Relaxed structures: Fm-3m KF(100) on I-42d CuAlS2(101)

7 cells of KF(100) on 3 of CuAlS2(101), with [001] along [010]; the film is strained by +0.0% and −4.9% in the plane and +1.1% along its normal. The learned potential PET-MAD placed the film on the substrate, for up to three pairs of terminations. DFT then relaxed up to 6 Å on each side of the interface, with the rest of the substrate held and the rest of the film rigid, and the same atoms of each slab alone.

The interface (24 Al, 24 Cu, 49 F, 49 K and 48 S atoms), relaxed in r2SCAN+rVV10:
194
Lattice="5.2772 0 0 -2.6386 17.5555 0 0 0 50.4" pbc="T T F"
S 1.328 1.626 6.846
S 3.966 7.478 6.846
S 1.328 13.33 6.846
S 1.307 5.178 7.778
S -1.332 11.03 7.778
S 1.307 16.882 7.778
Al 2.225 3.203 8.004
Al -0.414 9.055 8.004
Al 2.225 14.907 8.004
Al 0.011 0.973 8.484
Al 2.65 6.825 8.484
Al 0.011 12.676 8.484
S 4.05 2.791 9.187
S 1.412 8.643 9.187
S -1.227 14.494 9.187
Cu 0.157 4.574 9.646
Cu 2.795 10.426 9.646
Cu 0.156 16.278 9.646
S 1.29 0.417 10.3
S 3.929 6.269 10.3
S 1.29 12.121 10.3
Cu 2.597 2.208 10.85
Cu -0.042 8.059 10.85
Cu 2.597 13.911 10.85
S 1.332 4.004 11.527
S -1.307 9.855 11.527
S 1.332 15.707 11.527
Al 2.639 5.755 12.074
Al 0 11.607 12.074
Al 2.639 17.459 12.074
S 3.993 1.663 12.663
S 1.354 7.515 12.663
S -1.284 13.367 12.663
Al 0 3.424 13.252
Al 2.639 9.276 13.252
Al 0 15.128 13.252
S 3.958 5.169 13.81
S 1.319 11.02 13.81
S -1.319 16.872 13.81
Cu 2.639 1.093 14.429
Cu 0 6.945 14.429
Cu 2.639 12.797 14.429
S 1.284 2.853 15.018
S 3.923 8.705 15.018
S 1.284 14.557 15.018
Cu 2.639 4.614 15.607
Cu 0 10.466 15.607
Cu 2.639 16.317 15.607
S 3.958 0.538 16.227
S 1.319 6.39 16.227
S -1.319 12.242 16.227
Al 0 2.283 16.785
Al 2.639 8.134 16.785
Al 0 13.986 16.785
S 3.993 4.043 17.373
S 1.354 9.895 17.373
S -1.284 15.747 17.373
Al 0 5.803 17.962
Al 2.639 11.655 17.962
Al 0 17.507 17.962
S 1.319 1.696 18.52
S 3.958 7.548 18.52
S 1.319 13.4 18.52
Cu 2.639 3.472 19.14
Cu 0 9.324 19.14
Cu 2.639 15.176 19.14
S 1.305 5.24 19.711
S -1.341 11.093 19.723
S 1.285 16.931 19.731
Cu 0.005 1.125 20.323
Cu 2.636 7.007 20.327
Cu -0.002 12.861 20.337
S 3.971 2.912 20.917
S 1.329 8.788 20.929
S -1.334 14.631 20.947
Al 0.025 4.641 21.463
Al 2.656 10.525 21.493
Al 0.016 16.332 21.511
S 4.06 6.446 22.031
S 1.402 0.587 22.058
S 1.405 12.317 22.064
Al 2.735 2.303 22.733
Al 0.085 8.187 22.739
Al 2.722 14.052 22.782
S 1.455 4.16 23.174
S -1.204 10.023 23.215
S 1.358 15.836 23.266
Cu 2.38 6.265 23.442
Cu 4.983 0.35 23.462
Cu -0.268 12.15 23.484
Cu -0.056 2.993 24.112
Cu 2.595 8.827 24.189
S 1.002 7.512 24.643
S 3.658 1.689 24.656
S -1.619 13.419 24.662
Cu -0.058 14.958 24.686
F 0.101 15.485 26.643
K 2.689 15.466 27.196
K 2.614 5.466 27.433
K 2.658 0.444 27.48
K 2.64 10.516 27.454
K -0.008 12.975 27.542
F 0.033 0.371 27.591
K -0.032 2.927 27.565
F 2.591 2.938 27.645
F -0.025 5.436 27.564
K -0.004 7.972 27.611
F 2.662 8 27.595
F 0.001 10.503 27.551
F 2.603 13.04 27.738
F 2.667 15.492 30.081
K 0.018 0.44 30.187
F 2.658 0.403 30.153
F -0.011 2.936 30.221
K 2.63 2.949 30.218
K -0.005 5.454 30.183
F 2.633 5.455 30.172
F 0.007 7.972 30.24
K 2.645 7.964 30.208
K 0.009 10.48 30.184
F 2.647 10.477 30.179
F 0.001 13.015 30.192
K 2.643 12.976 30.249
K 0.026 15.487 30.241
F 0.009 0.44 32.867
K 2.648 0.44 32.867
K 0.009 2.948 32.867
F 2.648 2.948 32.867
F 0.009 5.456 32.867
K 2.648 5.456 32.867
K 0.009 7.963 32.867
F 2.648 7.963 32.867
F 0.009 10.471 32.867
K 2.648 10.471 32.867
K 0.009 12.979 32.867
F 2.648 12.979 32.867
F 0.009 15.487 32.867
K 2.648 15.487 32.867
K 0.009 0.44 35.535
F 2.648 0.44 35.535
F 0.009 2.948 35.535
K 2.648 2.948 35.535
K 0.009 5.456 35.535
F 2.648 5.456 35.535
F 0.009 7.963 35.535
K 2.648 7.963 35.535
K 0.009 10.471 35.535
F 2.648 10.471 35.535
F 0.009 12.979 35.535
K 2.648 12.979 35.535
K 0.009 15.487 35.535
F 2.648 15.487 35.535
F 0.009 0.44 38.204
K 2.648 0.44 38.204
K 0.009 2.948 38.204
F 2.648 2.948 38.204
F 0.009 5.456 38.204
K 2.648 5.456 38.204
K 0.009 7.963 38.204
F 2.648 7.963 38.204
F 0.009 10.471 38.204
K 2.648 10.471 38.204
K 0.009 12.979 38.204
F 2.648 12.979 38.204
F 0.009 15.487 38.204
K 2.648 15.487 38.204
K 0.019 0.446 40.874
F 2.65 0.448 40.882
F 0.011 2.955 40.882
K 2.657 2.954 40.874
K 0.019 5.462 40.874
F 2.65 5.463 40.882
F 0.011 7.971 40.882
K 2.657 7.97 40.874
K 0.019 10.478 40.874
F 2.65 10.479 40.882
F 0.011 12.987 40.882
K 2.657 12.986 40.874
K 0.019 15.494 40.874
F 2.65 15.495 40.882
F 0.008 0.439 43.524
K 2.647 0.439 43.547
K 0.009 2.947 43.547
F 2.646 2.947 43.524
F 0.008 5.455 43.524
K 2.647 5.455 43.547
K 0.009 7.963 43.547
F 2.646 7.963 43.524
F 0.008 10.471 43.524
K 2.647 10.471 43.547
K 0.009 12.979 43.547
F 2.646 12.979 43.524
F 0.008 15.487 43.524
K 2.648 15.486 43.547

The strained slab of Fm-3m KF(100) alone (49 F and 49 K atoms), relaxed in r2SCAN+rVV10:
98
Lattice="5.2772 0 0 -2.6386 17.5555 0 0 0 30.24" pbc="T T F"
F 0.009 0.438 7.141
K 2.648 0.438 7.121
K 0.01 2.944 7.113
F 2.647 2.946 7.14
F 0.009 5.452 7.129
K 2.649 5.452 7.103
K 0.01 7.961 7.116
F 2.647 7.96 7.134
F 0.009 10.467 7.133
K 2.649 10.469 7.1
K 0.01 12.975 7.126
F 2.646 12.975 7.142
F 0.007 15.484 7.129
K 2.648 15.483 7.106
K 0.012 0.436 9.793
F 2.648 0.436 9.787
F 0.009 2.945 9.785
K 2.65 2.947 9.796
K 0.012 5.452 9.79
F 2.648 5.455 9.782
F 0.009 7.961 9.787
K 2.651 7.963 9.794
K 0.012 10.467 9.792
F 2.648 10.47 9.78
F 0.009 12.979 9.789
K 2.651 12.977 9.795
K 0.013 15.485 9.787
F 2.648 15.485 9.78
F 0.013 0.436 12.46
K 2.652 0.436 12.46
K 0.013 2.944 12.46
F 2.652 2.944 12.46
F 0.013 5.452 12.46
K 2.652 5.452 12.46
K 0.013 7.96 12.46
F 2.652 7.96 12.46
F 0.013 10.468 12.46
K 2.652 10.468 12.46
K 0.013 12.976 12.46
F 2.652 12.976 12.46
F 0.013 15.484 12.46
K 2.652 15.484 12.46
K 0.013 0.436 15.128
F 2.652 0.436 15.128
F 0.013 2.944 15.128
K 2.652 2.944 15.128
K 0.013 5.452 15.128
F 2.652 5.452 15.128
F 0.013 7.96 15.128
K 2.652 7.96 15.128
K 0.013 10.468 15.128
F 2.652 10.468 15.128
F 0.013 12.976 15.128
K 2.652 12.976 15.128
K 0.013 15.484 15.128
F 2.652 15.484 15.128
F 0.013 0.436 17.797
K 2.652 0.436 17.797
K 0.013 2.944 17.797
F 2.652 2.944 17.797
F 0.013 5.452 17.797
K 2.652 5.452 17.797
K 0.013 7.96 17.797
F 2.652 7.96 17.797
F 0.013 10.468 17.797
K 2.652 10.468 17.797
K 0.013 12.976 17.797
F 2.652 12.976 17.797
F 0.013 15.484 17.797
K 2.652 15.484 17.797
K 0.022 0.443 20.467
F 2.653 0.444 20.474
F 0.015 2.952 20.474
K 2.661 2.951 20.467
K 0.022 5.459 20.467
F 2.653 5.46 20.474
F 0.015 7.968 20.474
K 2.661 7.967 20.467
K 0.022 10.475 20.467
F 2.653 10.476 20.474
F 0.015 12.984 20.474
K 2.661 12.982 20.467
K 0.022 15.491 20.467
F 2.653 15.492 20.474
F 0.011 0.436 23.117
K 2.651 0.436 23.14
K 0.013 2.944 23.14
F 2.65 2.944 23.117
F 0.011 5.452 23.117
K 2.651 5.452 23.14
K 0.013 7.959 23.14
F 2.65 7.96 23.117
F 0.011 10.468 23.117
K 2.651 10.467 23.14
K 0.013 12.975 23.14
F 2.65 12.976 23.117
F 0.011 15.484 23.117
K 2.651 15.483 23.14

The interface (24 Al, 24 Cu, 49 F, 49 K and 48 S atoms), relaxed in r2SCAN+rVV10:
194
Lattice="5.2772 0 0 -2.6386 17.5555 0 0 0 50.4" pbc="T T F"
S 3.625 3.98 6.834
S 0.986 9.832 6.834
S -1.652 15.684 6.834
Cu -0.097 2.683 7.443
Cu 2.542 8.535 7.443
Cu -0.097 14.387 7.443
Cu -0.326 5.254 8.072
Cu 2.312 11.106 8.072
Cu -0.326 16.958 8.072
S 1.429 1.525 8.372
S 4.068 7.377 8.372
S 1.43 13.229 8.372
Al 2.724 3.387 8.776
Al 0.085 9.239 8.776
Al 2.724 15.091 8.776
S 1.389 5.112 9.49
S -1.249 10.964 9.49
S 1.389 16.816 9.49
Al -0.009 1.062 10.071
Al 2.629 6.914 10.071
Al -0.009 12.766 10.071
S 3.947 2.801 10.629
S 1.308 8.653 10.629
S -1.331 14.505 10.629
Cu -0.001 4.571 11.233
Cu 2.637 10.423 11.233
Cu -0.001 16.274 11.233
S 1.285 0.474 11.828
S 3.923 6.326 11.828
S 1.285 12.177 11.828
Cu 2.639 2.234 12.416
Cu 0 8.086 12.416
Cu 2.639 13.938 12.416
S 1.319 4.01 13.036
S -1.319 9.862 13.036
S 1.319 15.714 13.036
Al 2.639 5.755 13.594
Al 0 11.607 13.594
Al 2.639 17.459 13.594
S 3.993 1.663 14.183
S 1.354 7.515 14.183
S -1.284 13.367 14.183
Al 0 3.424 14.771
Al 2.639 9.276 14.771
Al 0 15.128 14.771
S 3.958 5.169 15.329
S 1.319 11.02 15.329
S -1.319 16.872 15.329
Cu 2.639 1.093 15.949
Cu 0 6.945 15.949
Cu 2.639 12.797 15.949
S 1.284 2.853 16.538
S 3.923 8.705 16.538
S 1.284 14.557 16.538
Cu 2.639 4.614 17.127
Cu 0 10.466 17.127
Cu 2.639 16.317 17.127
S 3.958 0.538 17.747
S 1.319 6.39 17.747
S -1.319 12.242 17.747
Al 0 2.283 18.304
Al 2.639 8.134 18.304
Al 0 13.986 18.304
S 3.993 4.043 18.893
S 1.354 9.895 18.893
S -1.284 15.747 18.893
Al 0.007 5.803 19.482
Al 2.652 11.65 19.491
Al 0.019 17.495 19.486
S 1.335 1.687 20.033
S 3.967 7.548 20.041
S 1.327 13.394 20.045
Cu 2.632 3.475 20.703
Cu 0.004 9.329 20.695
Cu 2.64 15.175 20.697
S 1.29 5.258 21.249
S -1.343 11.106 21.264
S 1.297 16.958 21.261
Cu 0.133 1.091 21.909
Cu 2.742 6.945 21.901
Cu 0.118 12.795 21.925
S 4.074 2.902 22.374
S 1.407 8.755 22.407
S -1.225 14.607 22.405
Al 0.021 4.728 23.073
Al 2.663 10.568 23.08
Al 0.018 16.429 23.077
Al 2.229 2.497 23.518
Al -0.356 8.32 23.675
Al 2.28 14.196 23.666
S 1.315 0.522 23.781
S 3.941 6.365 23.762
S 1.328 12.223 23.79
S 1.393 4.107 24.675
S -1.321 9.92 24.739
S 1.327 15.804 24.729
F 0.101 7.136 27.274
K 2.734 7.102 27.361
F 2.754 14.588 27.44
K 2.718 12.075 27.508
K 0.093 14.623 27.538
K -2.556 17.137 27.48
F 0.034 2.091 27.586
K 2.677 2.098 27.567
K 0.055 4.609 27.584
F 0.079 12.121 27.599
F 0.072 17.144 27.595
F 2.714 4.607 27.652
K 0.084 9.625 27.654
F 2.698 9.583 27.715
K 0.09 7.101 30.132
F 2.729 7.1 30.126
K 0.067 2.082 30.206
F 2.705 2.088 30.209
F 0.076 4.604 30.22
K 2.714 4.599 30.23
K 0.083 12.117 30.213
F 2.721 12.121 30.185
F 0.09 14.625 30.195
K 2.727 14.623 30.163
F -2.557 17.125 30.175
K 0.082 17.135 30.201
F 0.081 9.598 30.254
K 2.721 9.605 30.258
F 0.083 2.085 32.867
K 2.722 2.085 32.867
K 0.083 4.593 32.867
F 2.722 4.593 32.867
F 0.083 7.101 32.867
K 2.722 7.101 32.867
K 0.083 9.609 32.867
F 2.722 9.609 32.867
F 0.083 12.117 32.867
K 2.722 12.117 32.867
K 0.083 14.625 32.867
F 2.722 14.625 32.867
K -2.555 17.133 32.867
F 0.083 17.133 32.867
K 0.083 2.085 35.535
F 2.722 2.085 35.535
F 0.083 4.593 35.535
K 2.722 4.593 35.535
K 0.083 7.101 35.535
F 2.722 7.101 35.535
F 0.083 9.609 35.535
K 2.722 9.609 35.535
K 0.083 12.117 35.535
F 2.722 12.117 35.535
F 0.083 14.625 35.535
K 2.722 14.625 35.535
F -2.555 17.133 35.535
K 0.083 17.133 35.535
F 0.083 2.085 38.203
K 2.722 2.085 38.203
K 0.083 4.593 38.203
F 2.722 4.593 38.203
F 0.083 7.101 38.203
K 2.722 7.101 38.203
K 0.083 9.609 38.203
F 2.722 9.609 38.203
F 0.083 12.117 38.203
K 2.722 12.117 38.203
K 0.083 14.625 38.203
F 2.722 14.625 38.203
K -2.555 17.133 38.203
F 0.083 17.133 38.203
K 0.092 2.092 40.874
F 2.723 2.093 40.881
F 0.085 4.601 40.881
K 2.731 4.6 40.874
K 0.093 7.108 40.874
F 2.723 7.109 40.881
F 0.085 9.617 40.881
K 2.731 9.616 40.874
K 0.092 12.124 40.874
F 2.723 12.125 40.881
F 0.085 14.633 40.881
K 2.731 14.632 40.874
F -2.554 17.141 40.881
K 0.093 17.139 40.874
F 0.081 2.085 43.524
K 2.721 2.084 43.547
K 0.083 4.593 43.547
F 2.72 4.593 43.524
F 0.081 7.101 43.524
K 2.721 7.1 43.547
K 0.083 9.608 43.547
F 2.72 9.609 43.524
F 0.081 12.117 43.524
K 2.721 12.116 43.547
K 0.083 14.624 43.547
F 2.72 14.624 43.524
K -2.556 17.132 43.547
F 0.081 17.132 43.524
